Relaxed structures: Cccm SrGa2Te4(110) on P-3m1 MgBr2(0001)

1 cell of SrGa2Te4(110) on 6 of MgBr2(0001), with [1-10] along [1-100]; the film is strained by −1.7% and −2.1% in the plane and +1.1% along its normal. The learned potential PET-MAD placed the film on the substrate, for up to three pairs of terminations. DFT then relaxed up to 6 Å on each side of the interface, with the rest of the substrate held and the rest of the film rigid, and the same atoms of each slab alone.

The interface (36 Br, 16 Ga, 18 Mg, 8 Sr and 32 Te atoms), relaxed in r2SCAN+rVV10:
110
Lattice="0 6.6227 0 -11.4709 0 0 0 0 56" pbc="T T F"
Br -9.557 1.105 6.765
Br -5.733 1.105 6.765
Br -1.91 1.105 6.765
Br -11.469 4.416 6.765
Br -7.645 4.416 6.765
Br -3.821 4.416 6.765
Mg -7.647 0.002 8.268
Mg -3.823 0.002 8.268
Mg 0 0.002 8.268
Mg -9.559 3.314 8.268
Mg -5.735 3.314 8.268
Mg -1.912 3.314 8.268
Br -11.468 2.209 9.763
Br -7.645 2.209 9.763
Br -3.821 2.209 9.763
Br -9.557 5.52 9.763
Br -5.733 5.52 9.763
Br -1.909 5.52 9.763
Br -9.559 1.104 13.022
Br -5.735 1.104 13.022
Br -1.912 1.104 13.022
Br -7.647 4.415 13.022
Br -3.824 4.415 13.022
Br 0 4.415 13.022
Mg -7.647 0 14.52
Mg -3.824 0 14.52
Mg 0 0 14.52
Mg -9.559 3.311 14.52
Mg -5.735 3.311 14.52
Mg -1.912 3.311 14.52
Br -7.647 2.208 16.017
Br -3.824 2.208 16.017
Br 0 2.208 16.017
Br -9.559 5.519 16.017
Br -5.735 5.519 16.017
Br -1.912 5.519 16.017
Br -9.573 1.065 19.249
Br -5.725 1.073 19.224
Br -1.941 1.082 19.216
Br -7.672 4.39 19.249
Br -3.83 4.414 19.233
Br -11.461 4.411 19.263
Mg -5.719 3.285 20.722
Mg -1.942 3.294 20.731
Mg -7.633 6.598 20.715
Mg -0.047 6.618 20.737
Mg -9.571 3.266 20.766
Mg -3.825 6.616 20.772
Br -7.617 2.171 22.193
Br -3.833 2.195 22.243
Br -0.052 2.186 22.196
Br -5.753 5.48 22.242
Br -9.549 5.514 22.297
Br -1.919 5.499 22.255
Te -9.42 2.409 25.265
Sr -8.507 5.808 25.773
Te -5.516 0.472 25.856
Ga -10.891 3.203 27.073
Te -0.082 5.683 27.227
Ga -5.643 2.357 27.433
Te -3.657 3.786 28.281
Te -7.637 3.834 28.353
Te -11.411 2.225 29.397
Ga -5.595 4.751 29.731
Ga -11.442 4.893 29.734
Te -5.681 0.679 30.298
Sr -8.574 2.262 31.271
Sr -2.824 2.261 31.27
Te -9.411 5.567 31.273
Te -1.986 5.582 31.267
Te -5.689 3.792 32.224
Ga -11.433 6.315 32.788
Ga -5.697 6.342 32.789
Te -11.438 2.324 33.147
Te -7.728 0.608 34.216
Te -3.67 0.597 34.22
Te -11.435 5.502 35.282
Ga -11.435 1.511 35.64
Ga -5.699 1.481 35.647
Te -5.711 4.033 36.212
Te -9.411 2.241 37.163
Te -1.986 2.256 37.157
Sr -8.575 5.559 37.162
Sr -2.824 5.557 37.16
Te -5.689 0.466 38.115
Ga -11.433 2.989 38.679
Ga -5.697 3.016 38.679
Te -11.438 5.621 39.038
Te -7.728 3.905 40.106
Te -3.67 3.894 40.111
Te -11.435 2.176 41.173
Ga -11.435 4.807 41.531
Ga -5.699 4.777 41.537
Te -5.711 0.707 42.103
Te -1.986 5.552 43.048
Sr -8.574 2.233 43.053
Sr -2.824 2.231 43.051
Te -9.411 5.538 43.054
Te -5.705 3.818 44.024
Ga -11.425 6.242 44.576
Ga -5.802 6.364 44.585
Te -0.016 2.271 44.995
Te -7.755 0.71 46.01
Te -3.767 0.702 45.971
Ga -5.791 2.164 46.846
Te -11.284 5.379 47.052
Ga -0.514 1.224 47.326
Sr -2.875 5.074 48.331
Te -5.933 4.072 48.379
Te -1.894 1.915 49.26

The strained slab of Cccm SrGa2Te4(110) alone (16 Ga, 8 Sr and 32 Te atoms), relaxed in r2SCAN+rVV10:
56
Lattice="0 6.6227 0 -11.4709 0 0 0 0 38.4" pbc="T T F"
Te -9.505 2.572 7.091
Te -5.472 0.444 8
Sr -8.525 6.026 7.975
Ga -10.867 3.275 9.028
Te -0.116 5.74 9.293
Ga -5.62 2.397 9.469
Te -3.649 3.821 10.343
Te -7.642 3.837 10.388
Te -11.386 2.257 11.361
Ga -5.604 4.767 11.775
Ga -11.442 4.904 11.772
Te -5.689 0.693 12.345
Sr -8.574 2.278 13.31
Sr -2.824 2.276 13.308
Te -9.411 5.582 13.311
Te -1.986 5.597 13.305
Te -5.689 3.807 14.262
Ga -11.433 6.33 14.826
Ga -5.697 6.357 14.827
Te -11.438 2.34 15.185
Te -7.728 0.624 16.254
Te -3.67 0.613 16.258
Te -11.435 5.518 17.321
Ga -11.435 1.526 17.678
Ga -5.699 1.496 17.685
Te -5.711 4.049 18.25
Te -9.411 2.256 19.202
Te -1.986 2.271 19.196
Sr -8.575 5.574 19.2
Sr -2.824 5.573 19.198
Te -5.689 0.481 20.153
Ga -11.433 3.004 20.717
Ga -5.697 3.031 20.718
Te -11.438 5.636 21.076
Te -7.728 3.921 22.145
Te -3.67 3.91 22.149
Te -11.435 2.192 23.211
Ga -11.435 4.823 23.569
Ga -5.699 4.793 23.576
Te -5.711 0.723 24.141
Sr -8.574 2.248 25.091
Sr -2.824 2.247 25.089
Te -9.411 5.553 25.092
Te -1.986 5.568 25.086
Te -5.705 3.833 26.062
Ga -11.425 6.258 26.614
Ga -5.802 6.38 26.623
Te -0.016 2.286 27.034
Te -7.755 0.726 28.048
Te -3.767 0.718 28.009
Ga -5.791 2.179 28.884
Te -11.284 5.395 29.09
Ga -0.514 1.24 29.364
Te -5.933 4.087 30.417
Sr -2.875 5.089 30.37
Te -1.894 1.931 31.298

The interface (36 Br, 16 Ga, 18 Mg, 8 Sr and 32 Te atoms), relaxed in r2SCAN+rVV10:
110
Lattice="0 6.6227 0 -11.4709 0 0 0 0 56" pbc="T T F"
Br -9.557 1.105 6.84
Br -5.733 1.105 6.84
Br -1.91 1.105 6.84
Br -11.469 4.416 6.84
Br -7.645 4.416 6.84
Br -3.821 4.416 6.84
Mg -7.647 0.002 8.343
Mg -3.823 0.002 8.343
Mg 0 0.002 8.343
Mg -9.559 3.314 8.343
Mg -5.735 3.314 8.343
Mg -1.912 3.314 8.343
Br -11.468 2.209 9.838
Br -7.645 2.209 9.838
Br -3.821 2.209 9.838
Br -9.557 5.52 9.838
Br -5.733 5.52 9.838
Br -1.909 5.52 9.838
Br -9.559 1.104 13.098
Br -5.735 1.104 13.098
Br -1.912 1.104 13.098
Br -7.647 4.415 13.098
Br -3.824 4.415 13.098
Br 0 4.415 13.098
Mg -7.647 0 14.595
Mg -3.824 0 14.595
Mg 0 0 14.595
Mg -9.559 3.311 14.595
Mg -5.735 3.311 14.595
Mg -1.912 3.311 14.595
Br -7.647 2.208 16.093
Br -3.824 2.208 16.093
Br 0 2.208 16.093
Br -9.559 5.519 16.093
Br -5.735 5.519 16.093
Br -1.912 5.519 16.093
Br -9.637 1.119 19.328
Br -2.007 1.117 19.334
Br -7.721 4.426 19.336
Br -3.92 4.435 19.342
Br -0.088 4.447 19.315
Br -5.825 1.121 19.352
Mg -7.742 0.014 20.839
Mg -3.923 0.022 20.84
Mg -0.085 0.023 20.822
Mg -9.648 3.338 20.808
Mg -2.003 3.331 20.811
Mg -5.826 3.328 20.857
Br -0.087 2.251 22.295
Br -9.645 5.527 22.326
Br -5.829 5.537 22.349
Br -2.01 5.527 22.317
Br -7.748 2.223 22.353
Br -3.904 2.228 22.368
Te -0.417 0.038 25.453
Te -4.434 5.246 26.276
Ga -10.518 1.199 27.084
Ga -4.271 0.892 27.197
Te -9.932 3.695 27.484
Sr -1.432 5.244 28.25
Te -6.273 1.966 28.439
Te -2.233 1.959 28.37
Sr -7.001 5.249 28.526
Te -9.945 0.132 29.425
Ga -4.204 2.753 29.948
Ga -9.913 2.704 29.959
Te -4.184 5.367 30.319
Te -7.893 3.616 31.368
Te -0.48 3.627 31.364
Te -4.187 1.898 32.431
Ga -9.922 4.5 32.795
Ga -4.187 4.529 32.788
Te -9.934 0.429 33.361
Sr -7.047 1.953 34.308
Sr -1.327 1.955 34.31
Te -6.209 5.274 34.306
Te -2.163 5.26 34.312
Te -9.912 3.485 35.263
Ga -9.92 6.035 35.827
Ga -4.185 6.008 35.827
Te -4.19 2.017 36.186
Te -7.893 0.29 37.259
Te -0.48 0.301 37.255
Te -4.187 5.195 38.321
Ga -9.922 1.173 38.686
Ga -4.187 1.203 38.679
Te -9.934 3.726 39.251
Te -6.209 1.948 40.196
Te -2.163 1.934 40.202
Sr -7.047 5.25 40.199
Sr -1.327 5.252 40.201
Te -9.912 0.159 41.154
Ga -9.92 2.709 41.718
Ga -4.185 2.682 41.718
Te -4.19 5.313 42.077
Te -7.893 3.587 43.15
Te -0.48 3.598 43.145
Te -4.22 1.842 44.193
Ga -9.923 4.516 44.539
Ga -4.186 4.452 44.548
Te -9.888 0.462 45.115
Sr -1.381 1.958 45.968
Te -2.105 5.241 46.048
Te -6.157 5.245 46.129
Sr -6.958 1.958 46.359
Te -9.92 3.521 47.012
Ga -4.108 6.295 47.287
Ga -9.358 6.008 47.455
Te -3.954 1.938 48.225
Te -8.05 0.517 49.16

The strained slab of Cccm SrGa2Te4(110) alone (16 Ga, 8 Sr and 32 Te atoms), relaxed in r2SCAN+rVV10:
56
Lattice="0 6.6227 0 -11.4709 0 0 0 0 38.4" pbc="T T F"
Te -0.367 0.103 7.296
Te -4.42 5.268 8.243
Ga -10.503 1.197 9
Ga -4.255 0.925 9.137
Te -9.925 3.691 9.434
Sr -1.427 5.25 10.103
Te -2.215 1.969 10.323
Te -6.261 1.98 10.38
Sr -7.007 5.271 10.483
Te -9.957 0.142 11.349
Ga -9.921 2.707 11.909
Ga -4.192 2.742 11.896
Te -4.164 5.357 12.262
Te -7.893 3.616 13.316
Te -0.48 3.627 13.312
Te -4.187 1.898 14.378
Ga -9.922 4.5 14.742
Ga -4.187 4.529 14.736
Te -9.934 0.429 15.308
Sr -7.047 1.953 16.256
Sr -1.327 1.955 16.258
Te -6.209 5.274 16.253
Te -2.163 5.26 16.259
Te -9.912 3.485 17.21
Ga -9.92 6.035 17.775
Ga -4.185 6.008 17.774
Te -4.19 2.017 18.134
Te -7.893 0.29 19.207
Te -0.48 0.301 19.202
Te -4.187 5.195 20.269
Ga -9.922 1.173 20.633
Ga -4.187 1.203 20.627
Te -9.934 3.726 21.199
Te -6.209 1.948 22.144
Te -2.163 1.934 22.15
Sr -7.047 5.25 22.147
Sr -1.327 5.252 22.149
Te -9.912 0.159 23.101
Ga -9.92 2.709 23.666
Ga -4.185 2.682 23.665
Te -4.19 5.313 24.024
Te -7.893 3.587 25.097
Te -0.48 3.598 25.093
Te -4.22 1.842 26.14
Ga -9.923 4.516 26.487
Ga -4.186 4.452 26.496
Te -9.888 0.462 27.063
Sr -1.381 1.958 27.916
Te -2.105 5.241 27.995
Te -6.157 5.245 28.077
Sr -6.958 1.958 28.307
Te -9.92 3.521 28.96
Ga -4.108 6.295 29.235
Ga -9.358 6.008 29.403
Te -3.954 1.938 30.173
Te -8.05 0.517 31.108
